Relaxed surfaces of Ag6Pd5Sb (P4/mmm)

Miller indices refer to the conventional cell with roughly a = 4.0 Å, c = 12.2 Å. A slab's termination, or an adsorbate's site, needn't be the most stable one. Unless it was free, the lattice is the bulk crystal's, which may come from another functional.

A (001) slab (Ag6Pd5Sb), relaxed in RPBE with the first 4 atoms held:
12
Lattice="4.1753 0 0 0 4.1753 0 0 0 24.3922" pbc="T T F"
Pd 2.088 0 11.342
Pd 0 2.088 11.342
Sb 0 0 13.251
Pd 2.088 2.088 13.251
Ag 2.088 0 7.223
Ag 0 2.088 7.223
Ag 0 0 9.309
Ag 2.088 2.088 9.316
Pd 2.088 0 15.148
Pd 0 2.088 15.148
Ag 2.088 2.088 17.105
Ag 0 0 17.165

A (001) slab with H added as an adsorbate (Ag12HPd10Sb2), relaxed in RPBE with the first 16 atoms held:
25
Lattice="4.1753 4.1753 0 -4.1753 4.1753 0 0 0 24.3922" pbc="T T F"
Ag 0 0 5.978
Ag -2.088 2.088 6.038
Ag 2.088 2.088 6.038
Ag 0 4.175 5.978
Pd 0 2.088 7.995
Pd -2.088 4.175 7.995
Pd 2.088 4.175 7.995
Pd 0 6.263 7.995
Sb 0 0 9.892
Pd -2.088 2.088 9.892
Pd 2.088 2.088 9.892
Sb 0 4.175 9.892
Pd 0 2.088 11.801
Pd -2.088 4.175 11.801
Pd 2.088 4.175 11.801
Pd 0 6.263 11.801
Ag -0.001 0.001 13.817
Ag -2.09 2.09 13.759
Ag -0.004 4.179 13.817
Ag 2.082 2.094 13.882
Ag -0.019 2.094 15.938
Ag -2.094 4.178 15.93
Ag 2.081 4.194 15.938
Ag -0.003 6.27 15.93
H -2.048 2.048 16.399

A (001) slab with H added as an adsorbate (Ag12HPd10Sb2), relaxed in RPBE with the first 16 atoms held:
25
Lattice="4.1753 4.1753 0 -4.1753 4.1753 0 0 0 24.3922" pbc="T T F"
Ag 0 2.088 5.973
Ag -2.088 4.175 5.973
Ag 2.088 4.175 5.973
Ag 0 6.263 5.973
Ag 0 0 8.059
Ag -2.088 2.088 8.066
Ag 2.088 2.088 8.066
Ag 0 4.175 8.059
Pd 0 2.088 10.092
Pd -2.088 4.175 10.092
Pd 2.088 4.175 10.092
Pd 0 6.263 10.092
Sb 0 0 12.001
Pd -2.088 2.088 12.001
Pd 2.088 2.088 12.001
Sb 0 4.175 12.001
Pd -2.088 4.175 13.886
Pd 2.088 4.175 13.886
Pd 0 6.262 13.915
Pd 0 2.088 14.008
H 0 2.09 15.795
Ag 0 4.233 15.945
Ag -2.047 6.263 15.892
Ag 2.047 6.263 15.892
Ag 0 8.293 15.945

A (001) slab with CO added as an adsorbate (Ag12COPd10Sb2), relaxed in RPBE with the first 16 atoms held:
26
Lattice="4.1753 4.1753 0 -4.1753 4.1753 0 0 0 24.3922" pbc="T T F"
Ag 0 2.088 5.973
Ag -2.088 4.175 5.973
Ag 2.088 4.175 5.973
Ag 0 6.263 5.973
Ag 0 0 8.059
Ag -2.088 2.088 8.066
Ag 2.088 2.088 8.066
Ag 0 4.175 8.059
Pd 0 2.088 10.092
Pd -2.088 4.175 10.092
Pd 2.088 4.175 10.092
Pd 0 6.263 10.092
Sb 0 0 12.001
Pd -2.088 2.088 12.001
Pd 2.088 2.088 12.001
Sb 0 4.175 12.001
Pd 0.023 2.087 13.905
Pd -2.088 4.198 13.905
Pd 2.088 4.151 13.905
Pd -0.023 6.262 13.905
Ag -2.088 2.087 15.827
Ag 0 4.174 15.891
Ag 0 8.35 15.891
Ag -2.088 6.262 15.989
C -2.096 6.253 18.139
O 2.066 2.066 19.287

A (001) slab with CO added as an adsorbate (Ag12COPd10Sb2), relaxed in RPBE with the first 16 atoms held:
26
Lattice="4.1753 4.1753 0 -4.1753 4.1753 0 0 0 24.3922" pbc="T T F"
Ag 0 0 5.978
Ag -2.088 2.088 6.038
Ag 2.088 2.088 6.038
Ag 0 4.175 5.978
Pd 0 2.088 7.995
Pd -2.088 4.175 7.995
Pd 2.088 4.175 7.995
Pd 0 6.263 7.995
Sb 0 0 9.892
Pd -2.088 2.088 9.892
Pd 2.088 2.088 9.892
Sb 0 4.175 9.892
Pd 0 2.088 11.801
Pd -2.088 4.175 11.801
Pd 2.088 4.175 11.801
Pd 0 6.263 11.801
Ag 0 0.019 13.834
Ag -2.075 2.087 13.826
Ag 2.075 2.087 13.826
Ag 0 4.154 13.834
Ag -2.088 4.174 15.881
Ag 2.088 4.172 15.881
Ag 0.001 6.26 15.893
Ag -0.002 2.086 16.044
C -0.011 2.079 18.262
O -0.031 2.066 19.408
